Relaxed structures from a DFT study of these cases:
- the H-N pair (interstitial H and interstitial N) in Al (Fm-3m); 108-site supercell
- interstitial H in Al (Fm-3m); 108-site supercell
- interstitial N in Al (Fm-3m); 108-site supercell

They can include metastable forms, forms that only their symmetry keeps from distorting, and reference structures, such as a clean host or a free molecule. Many lattices were held, and may come from another functional. Learned potentials proposed many of the starting structures, and made any amorphous part.

A supercell with interstitial H and interstitial N (108 Al, 1 H and 1 N atoms), relaxed in r2SCAN:
110
Lattice="0 0 11.9621 11.9621 0 0 0 11.9621 0" pbc="T T T"
Al 1.986 1.988 0.049
Al 6.007 1.998 0.026
Al 9.957 1.996 0.006
Al 7.986 3.989 0.007
Al 11.947 3.981 0.015
Al 1.996 5.998 0.018
Al 5.991 5.99 0.01
Al 9.957 5.991 0.009
Al 3.985 7.988 0.004
Al 7.973 7.974 0.002
Al 11.943 7.972 0.019
Al 1.983 9.937 0.038
Al 5.985 9.962 0.004
Al 9.955 9.959 0.01
Al 11.92 11.947 0.042
Al 3.978 11.953 0.009
Al 7.98 11.953 0.008
Al 3.991 4.001 0.052
Al 3.99 1.992 2.007
Al 7.986 1.988 2.005
Al 11.956 1.996 2.005
Al 1.991 3.99 2.01
Al 5.988 3.989 2.004
Al 9.958 3.992 2.004
Al 3.987 5.987 2.002
Al 7.978 5.987 1.997
Al 11.953 5.991 2.005
Al 1.986 7.98 2.014
Al 5.983 7.974 1.992
Al 9.961 7.975 2.001
Al 3.992 9.96 2.002
Al 7.979 9.962 1.998
Al 11.952 9.959 2.007
Al 1.993 11.957 2.005
Al 5.99 11.953 1.999
Al 9.96 11.959 2.002
Al 1.992 1.992 3.974
Al 5.987 1.996 3.976
Al 9.957 1.988 3.976
Al 3.99 3.99 3.971
Al 7.985 3.992 3.977
Al 11.955 3.989 3.977
Al 1.994 5.987 3.979
Al 5.99 5.991 3.976
Al 9.966 5.987 3.985
Al 3.995 7.98 3.967
Al 7.982 7.975 3.98
Al 11.96 7.974 3.989
Al 1.989 9.96 3.979
Al 5.991 9.959 3.974
Al 9.964 9.962 3.983
Al 3.988 11.957 3.976
Al 7.983 11.959 3.979
Al 11.954 11.953 3.982
Al 3.995 1.988 5.932
Al 1.99 4.001 5.929
Al 3.998 9.937 5.943
Al 6.023 11.947 5.939
Al 7.987 1.996 5.975
Al 11.936 1.998 5.955
Al 5.996 3.981 5.966
Al 9.958 3.989 5.974
Al 3.985 5.998 5.963
Al 7.986 5.991 5.972
Al 11.952 5.99 5.971
Al 1.996 7.988 5.977
Al 6 7.972 5.962
Al 9.97 7.974 5.979
Al 7.988 9.959 5.971
Al 11.958 9.962 5.977
Al 2.003 11.953 5.972
Al 9.963 11.953 5.973
Al 1.9 1.971 7.882
Al 4.065 4.071 7.897
Al 4.096 11.872 7.866
Al 6.03 1.988 7.967
Al 9.955 1.992 7.973
Al 7.991 3.99 7.972
Al 11.91 4.001 7.971
Al 1.99 6.037 7.971
Al 5.999 5.998 7.977
Al 9.96 5.987 7.975
Al 3.993 7.994 7.97
Al 7.995 7.98 7.967
Al 11.958 7.988 7.977
Al 6.019 9.937 7.964
Al 2.001 9.963 7.982
Al 9.96 9.96 7.97
Al 7.986 11.957 7.974
Al 11.954 11.953 7.984
H 2.991 0.707 8.972
N 2.991 3.01 8.972
Al 7.988 1.992 9.971
Al 11.913 1.988 9.976
Al 6.033 4.001 9.973
Al 9.952 3.99 9.971
Al 1.916 4.071 10.046
Al 3.991 6.037 9.972
Al 7.983 5.987 9.968
Al 11.944 5.998 9.966
Al 1.989 7.994 9.974
Al 5.985 7.988 9.966
Al 9.948 7.98 9.977
Al 11.924 9.937 9.979
Al 3.98 9.963 9.961
Al 7.983 9.96 9.973
Al 5.99 11.953 9.959
Al 9.957 11.957 9.969
Al 4.081 1.971 10.062
Al 1.885 11.872 10.077

A supercell with interstitial H and interstitial N (108 Al, 1 H and 1 N atoms), relaxed in r2SCAN:
110
Lattice="0 0 11.9621 11.9621 0 0 0 11.9621 0" pbc="T T T"
Al 7.99 0 0.014
Al 1.995 1.992 0
Al 6.005 2.018 0.04
Al 9.982 2.003 0.007
Al 0.005 3.983 -0.001
Al 3.997 4.019 0.031
Al 7.996 4.004 0.017
Al 1.984 5.967 0.007
Al 5.985 5.985 0.01
Al 9.97 5.979 0.003
Al 3.988 7.96 0.014
Al 7.982 7.968 0.008
Al 11.945 7.954 0.017
Al 1.97 9.944 0.04
Al 5.982 9.967 0.042
Al 9.965 9.964 0.01
Al 11.93 11.953 0.031
Al 3.978 0.009 0.052
Al 5.982 0.004 2.008
Al 9.973 0.005 2.009
Al 0.001 1.997 1.992
Al 3.989 2 2.005
Al 7.993 2.007 2.007
Al 1.99 3.986 1.992
Al 5.995 4.007 2.013
Al 9.975 3.993 1.999
Al 3.982 5.976 2.009
Al 7.98 5.984 1.998
Al 11.956 5.975 1.999
Al 1.981 7.956 2.007
Al 5.977 7.971 2.002
Al 9.965 7.969 1.998
Al 3.983 9.967 2.008
Al 7.978 9.972 2.002
Al 11.943 9.954 2.013
Al 1.987 11.96 2.005
Al 3.984 0.004 3.977
Al 7.988 -0.001 3.975
Al 11.946 0.006 3.973
Al 1.983 2.004 3.974
Al 5.984 2.003 3.976
Al 9.968 2 3.982
Al 3.982 4.003 3.973
Al 7.98 3.99 3.988
Al 11.954 3.996 3.977
Al 1.988 5.982 3.982
Al 5.987 5.976 3.98
Al 9.972 5.977 3.982
Al 3.988 7.962 3.975
Al 7.986 7.964 3.978
Al 11.96 7.969 3.988
Al 1.984 9.965 3.976
Al 5.986 9.963 3.967
Al 9.974 9.962 3.98
Al 6.013 0.005 5.91
Al 3.983 9.936 5.91
Al 1.963 -0.001 5.957
Al 3.988 2.025 5.957
Al 7.987 2.003 5.973
Al 11.936 2.008 5.953
Al 1.979 4.013 5.953
Al 5.979 3.998 5.979
Al 9.965 3.994 5.975
Al 3.989 5.974 5.978
Al 7.986 5.974 5.973
Al 11.955 5.985 5.975
Al 1.984 7.962 5.973
Al 5.982 7.964 5.97
Al 9.976 7.964 5.973
Al 7.986 9.968 5.97
Al 11.951 9.97 5.979
Al 9.975 11.961 5.978
Al 3.976 0.012 7.75
Al 1.938 2.05 7.906
Al 6.04 9.909 7.919
Al 8.018 0.008 7.973
Al 11.958 0.002 7.978
Al 5.994 2.043 7.97
Al 9.982 1.997 7.976
Al 3.985 3.992 7.978
Al 7.985 3.998 7.977
Al 11.939 4.011 7.964
Al 1.99 5.968 7.976
Al 5.983 5.971 7.973
Al 9.974 5.975 7.97
Al 3.98 7.931 7.973
Al 7.985 7.964 7.976
Al 11.951 7.965 7.977
Al 1.944 9.955 7.97
Al 9.979 9.966 7.973
H 3.042 0.946 9.012
N 4.951 10.998 8.979
Al 9.984 0.001 9.97
Al 6.052 0.086 10.045
Al 0.008 1.989 9.962
Al 7.996 2.01 9.967
Al 4.07 2.11 10.046
Al 1.999 3.98 9.962
Al 6.014 4.028 9.979
Al 9.984 3.995 9.975
Al 3.986 5.965 9.97
Al 7.987 5.981 9.969
Al 11.954 5.965 9.975
Al 5.983 7.937 9.974
Al 1.977 7.953 9.967
Al 9.968 7.962 9.969
Al 3.901 9.898 10.045
Al 11.921 9.936 9.979
Al 8.013 9.967 9.974
Al 1.877 11.879 10.046

A supercell with interstitial H and interstitial N (108 Al, 1 H and 1 N atoms), relaxed in r2SCAN:
110
Lattice="0 0 11.9621 11.9621 0 0 0 11.9621 0" pbc="T T T"
Al 3.989 0.001 0.007
Al 7.963 0.006 0.011
Al 1.995 1.996 0.007
Al 5.996 2 0.015
Al 9.957 2.004 0.008
Al 3.993 4.002 0.015
Al 7.972 3.996 0.009
Al 11.957 3.994 0.007
Al 2 5.969 0.011
Al 5.99 5.978 0.009
Al 9.963 5.979 0.001
Al 3.997 7.964 0.008
Al 7.973 7.969 0.001
Al 11.957 7.96 0.015
Al 1.989 9.939 0.042
Al 5.988 9.964 0.007
Al 9.954 9.963 0.015
Al 11.933 11.958 0.042
Al 1.996 0.003 1.981
Al 5.992 0.006 1.982
Al 0.001 2 1.987
Al 3.997 2.003 1.984
Al 7.976 1.998 1.995
Al 2 3.998 1.982
Al 5.99 3.996 1.991
Al 9.963 3.989 1.992
Al 3.992 5.982 1.995
Al 7.97 5.977 1.989
Al 11.955 5.971 1.984
Al 1.992 7.963 1.992
Al 5.982 7.969 1.992
Al 9.955 7.962 1.988
Al 3.994 9.969 1.987
Al 7.965 9.961 1.984
Al 11.956 9.962 1.992
Al 9.957 11.961 1.992
Al 11.959 0.007 3.946
Al 2.001 9.965 3.946
Al 1.991 2.01 3.971
Al 5.989 2.004 3.976
Al 9.955 2.005 3.974
Al 3.997 3.996 3.976
Al 7.973 3.989 3.982
Al 11.957 4.002 3.973
Al 1.992 5.98 3.976
Al 5.982 5.979 3.982
Al 9.955 5.975 3.974
Al 0.004 7.963 3.975
Al 3.998 7.962 3.974
Al 7.969 7.962 3.974
Al 5.996 9.963 3.973
Al 9.956 9.972 3.975
Al 4.004 11.96 3.971
Al 7.973 11.961 3.976
Al 2.076 0.082 5.906
Al 11.899 9.905 5.918
Al 9.927 0.007 5.978
Al 3.997 2.004 5.992
Al 7.968 2 5.982
Al 11.937 2.045 5.956
Al 1.989 4.029 5.952
Al 5.988 3.994 5.976
Al 9.954 4.002 5.976
Al 3.994 5.974 5.982
Al 7.965 5.971 5.974
Al 11.956 5.98 5.975
Al 2.001 7.934 5.978
Al 5.996 7.96 5.976
Al 9.956 7.963 5.985
Al 4.039 9.944 5.956
Al 7.973 9.962 5.975
Al 6.023 11.958 5.952
N 1.013 10.981 6.994
Al 1.926 2.13 7.907
Al 4.123 11.894 7.907
Al 7.962 0.003 7.977
Al 5.988 1.996 7.976
Al 9.952 2.01 7.972
Al 3.989 3.994 7.976
Al 7.963 3.998 7.981
Al 11.933 4.029 7.97
Al 1.996 5.969 7.977
Al 5.992 5.969 7.981
Al 9.957 5.98 7.973
Al 11.959 7.934 7.982
Al 4.004 7.958 7.972
Al 7.973 7.963 7.973
Al 6.023 9.939 7.97
Al 9.927 9.965 7.982
Al 11.887 0.082 8.057
Al 2.076 9.894 8.057
H 2.956 0.962 8.937
Al 5.988 0.001 9.97
Al 0.011 2.004 9.978
Al 4.041 2.047 10.022
Al 7.965 2.003 9.978
Al 1.995 3.994 9.97
Al 5.996 4.002 9.974
Al 9.957 3.996 9.978
Al 0.001 5.974 9.975
Al 3.997 5.972 9.978
Al 7.976 5.982 9.973
Al 1.991 7.958 9.985
Al 5.989 7.964 9.978
Al 9.955 7.962 9.979
Al 11.937 9.944 10.02
Al 3.997 9.979 9.978
Al 7.968 9.969 9.975
Al 9.952 11.96 9.985
Al 1.926 11.894 10.104

A supercell with interstitial H and interstitial N (108 Al, 1 H and 1 N atoms), relaxed in r2SCAN:
110
Lattice="0 0 11.9621 11.9621 0 0 0 11.9621 0" pbc="T T T"
Al 6.005 1.995 0.019
Al 9.968 1.998 0.006
Al 7.981 3.989 0.009
Al 11.953 3.989 0.009
Al 1.995 6.005 0.019
Al 5.992 5.992 0.012
Al 9.96 5.995 0.011
Al 3.989 7.981 0.009
Al 7.974 7.974 0.005
Al 11.953 7.99 0.009
Al 1.998 9.968 0.006
Al 5.995 9.96 0.011
Al 9.961 9.961 -0.001
Al 11.919 11.919 0.043
Al 3.989 11.953 0.009
Al 7.99 11.953 0.009
Al 2.047 2.047 0.145
Al 4.002 4.002 0.051
Al 9.961 0.001 2.001
Al 4.016 1.996 2.034
Al 7.985 1.989 2.006
Al 11.956 1.998 1.995
Al 1.996 4.016 2.034
Al 5.993 3.994 2.008
Al 9.961 3.994 2.001
Al 3.994 5.993 2.008
Al 7.977 5.988 1.997
Al 11.951 5.995 2.003
Al 1.989 7.985 2.006
Al 5.988 7.977 1.997
Al 9.962 7.983 2
Al 0.001 9.961 2.001
Al 3.994 9.961 2.001
Al 7.983 9.962 2
Al 1.998 11.956 1.995
Al 5.995 11.951 2.003
Al 1.99 1.99 3.967
Al 5.993 1.996 3.988
Al 9.956 1.989 3.977
Al 3.992 3.992 3.987
Al 7.983 3.996 3.98
Al 11.953 3.989 3.981
Al 1.996 5.993 3.988
Al 5.994 5.994 3.983
Al 9.965 5.988 3.985
Al 3.996 7.983 3.98
Al 7.98 7.98 3.982
Al 11.957 7.974 3.988
Al 1.989 9.956 3.977
Al 5.988 9.965 3.985
Al 9.962 9.962 3.979
Al 3.989 11.953 3.981
Al 7.974 11.957 3.988
Al 11.953 11.953 3.972
Al 3.989 1.983 5.941
Al 1.983 3.989 5.941
Al 7.974 1.996 5.969
Al 11.943 1.995 5.957
Al 5.987 3.984 5.976
Al 9.954 3.994 5.969
Al 3.984 5.987 5.976
Al 7.979 5.994 5.968
Al 11.95 5.992 5.97
Al 1.996 7.974 5.969
Al 5.994 7.979 5.968
Al 9.965 7.977 5.974
Al 3.994 9.954 5.969
Al 7.977 9.965 5.974
Al 11.951 9.96 5.967
Al 1.995 11.943 5.957
Al 5.992 11.95 5.97
Al 9.96 11.951 5.967
Al 1.914 1.914 7.882
Al 9.928 1.996 7.946
Al 4.037 4.037 7.925
Al 1.996 9.928 7.946
Al 6.021 1.983 7.973
Al 7.975 3.992 7.97
Al 11.912 4.002 7.96
Al 1.983 6.021 7.973
Al 5.987 5.987 7.979
Al 9.954 5.993 7.968
Al 3.992 7.975 7.97
Al 7.983 7.983 7.966
Al 11.953 7.981 7.973
Al 5.993 9.954 7.968
Al 9.961 9.961 7.968
Al 4.002 11.912 7.96
Al 7.981 11.953 7.973
Al 11.953 11.953 7.973
N 2.959 2.959 9.003
Al 11.817 2.047 9.915
Al 2.047 11.817 9.915
Al 4.08 1.914 10.048
Al 7.995 1.99 9.972
Al 6.021 3.989 9.979
Al 9.928 4.016 9.966
Al 1.914 4.08 10.048
Al 3.989 6.021 9.979
Al 7.974 5.993 9.966
Al 11.943 6.005 9.967
Al 1.99 7.995 9.972
Al 5.993 7.974 9.966
Al 9.956 7.985 9.973
Al 4.016 9.928 9.966
Al 7.985 9.956 9.973
Al 11.956 9.968 9.965
Al 6.005 11.943 9.967
Al 9.968 11.956 9.965
H 1.439 1.439 10.523

A supercell with interstitial H and interstitial N (108 Al, 1 H and 1 N atoms), relaxed in r2SCAN:
110
Lattice="0 0 11.9621 11.9621 0 0 0 11.9621 0" pbc="T T T"
Al 9.981 1.992 0.002
Al 8.028 4.001 0.013
Al 5.994 6.035 0.013
Al 9.979 5.986 -0.001
Al 3.986 7.988 0.002
Al 7.98 7.985 -0.001
Al 11.946 7.978 0.012
Al 1.984 9.938 0.025
Al 9.972 9.952 0.012
Al 11.932 11.952 0.025
Al 6.071 1.917 0.09
Al 3.911 4.078 0.09
Al 3.981 1.987 2.038
Al 7.993 2.001 2.012
Al 11.957 1.995 1.999
Al 1.978 3.984 2.009
Al 5.994 4.001 2.047
Al 9.979 3.986 1.999
Al 3.995 5.999 2.012
Al 7.986 5.992 2.005
Al 11.953 5.992 2.005
Al 1.983 7.978 2.01
Al 5.98 7.985 1.999
Al 9.967 7.974 1.999
Al 3.989 9.963 1.999
Al 7.986 9.96 2.005
Al 11.957 9.964 2.006
Al 5.977 11.946 2.009
Al 1.985 11.954 1.998
Al 9.972 11.952 2.01
Al 1.988 1.995 3.995
Al 5.983 1.992 4
Al 9.974 1.989 3.993
Al 3.986 3.989 4
Al 7.98 3.986 3.997
Al 11.946 3.999 3.991
Al 1.983 5.998 3.991
Al 5.98 5.986 3.997
Al 9.967 5.987 3.986
Al 3.982 7.98 3.993
Al 7.98 7.974 3.986
Al 11.958 7.98 3.993
Al 1.992 9.97 3.991
Al 5.993 9.952 3.991
Al 9.974 9.964 3.993
Al 0.001 11.96 3.991
Al 3.988 11.957 3.995
Al 7.992 11.952 3.991
Al 11.931 1.994 5.95
Al 3.988 9.937 5.95
Al 3.98 1.987 5.97
Al 7.98 1.995 5.976
Al 1.984 4.013 5.951
Al 5.979 3.985 5.975
Al 9.972 3.999 5.965
Al 3.989 5.986 5.976
Al 7.986 5.992 5.972
Al 11.957 5.993 5.976
Al 1.992 7.979 5.982
Al 5.993 7.978 5.965
Al 9.974 7.98 5.976
Al 7.987 9.964 5.976
Al 11.961 9.967 5.98
Al 1.989 11.957 5.977
Al 6.006 11.952 5.951
Al 9.972 11.96 5.982
Al 5.973 1.984 7.939
Al 1.906 2.075 7.887
Al 3.978 3.98 7.939
Al 4.069 11.875 7.887
Al 9.976 1.995 7.969
Al 7.99 3.984 7.959
Al 11.932 4.013 7.965
Al 1.985 5.986 7.966
Al 5.977 5.996 7.959
Al 9.972 5.998 7.964
Al 0.001 7.979 7.973
Al 3.988 7.982 7.969
Al 7.992 7.978 7.964
Al 6.006 9.938 7.965
Al 1.989 9.965 7.97
Al 9.972 9.97 7.973
Al 7.979 11.954 7.966
Al 11.958 11.957 7.97
H 2.91 0.916 8.891
Al 3.963 1.97 9.945
Al 6.071 4.078 9.892
Al 8.019 1.987 9.962
Al 11.951 1.987 9.961
Al 1.958 3.98 9.959
Al 9.981 3.989 9.967
Al 3.981 6.025 9.962
Al 7.993 5.999 9.976
Al 11.957 5.986 9.97
Al 1.988 7.982 9.97
Al 5.983 7.988 9.967
Al 9.974 7.98 9.963
Al 11.931 9.937 9.969
Al 3.98 9.957 9.961
Al 7.98 9.963 9.97
Al 5.973 11.926 9.959
Al 9.976 11.957 9.97
Al 1.906 11.875 10.05
N 5.032 3.038 11.013
Al 1.958 1.984 11.955
Al 11.956 3.985 11.96
Al 1.978 5.996 11.959
Al 5.979 9.962 11.96
Al 3.978 11.926 11.955
Al 7.99 11.946 11.959
